Relaxed crystal structures

TbAg2Si2 (I4/mmm), relaxed in r2SCAN:
{"group": "I4/mmm", "cell": {"a": 4.139, "c": 10.718}, "sites": [["Tb", "2a", 0, 0, 0], ["Ag", "4d", 0, 0.5, 0.25], ["Si", "4e", 0, 0, 0.3936]]}

KPd2Si2 (I4/mmm), relaxed in PBEsol:
{"group": "I4/mmm", "cell": {"a": 4.272, "c": 10.039}, "sites": [["K", "2a", 0, 0, 0], ["Pd", "4d", 0, 0.5, 0.25], ["Si", "4e", 0, 0, 0.3689]]}

SrPt2Si2 (I4/mmm), relaxed in PBEsol:
{"group": "I4/mmm", "cell": {"a": 4.269, "c": 9.975}, "sites": [["Sr", "2a", 0, 0, 0], ["Pt", "4d", 0, 0.5, 0.25], ["Si", "4e", 0, 0, 0.3719]]}

BaAu2Si2 (I4/mmm), relaxed in PBEsol:
{"group": "I4/mmm", "cell": {"a": 4.503, "c": 10.156}, "sites": [["Ba", "2a", 0, 0, 0], ["Au", "4d", 0, 0.5, 0.25], ["Si", "4e", 0, 0, 0.3787]]}

KAu2Si2 (I4/mmm), relaxed in PBEsol:
{"group": "I4/mmm", "cell": {"a": 4.447, "c": 9.971}, "sites": [["K", "2a", 0, 0, 0], ["Au", "4d", 0, 0.5, 0.25], ["Si", "4e", 0, 0, 0.3768]]}

RbAu2Si2 (I4/mmm), relaxed in PBEsol:
{"group": "I4/mmm", "cell": {"a": 4.507, "c": 10.193}, "sites": [["Rb", "2a", 0, 0, 0], ["Au", "4d", 0, 0.5, 0.25], ["Si", "4e", 0, 0, 0.3726]]}
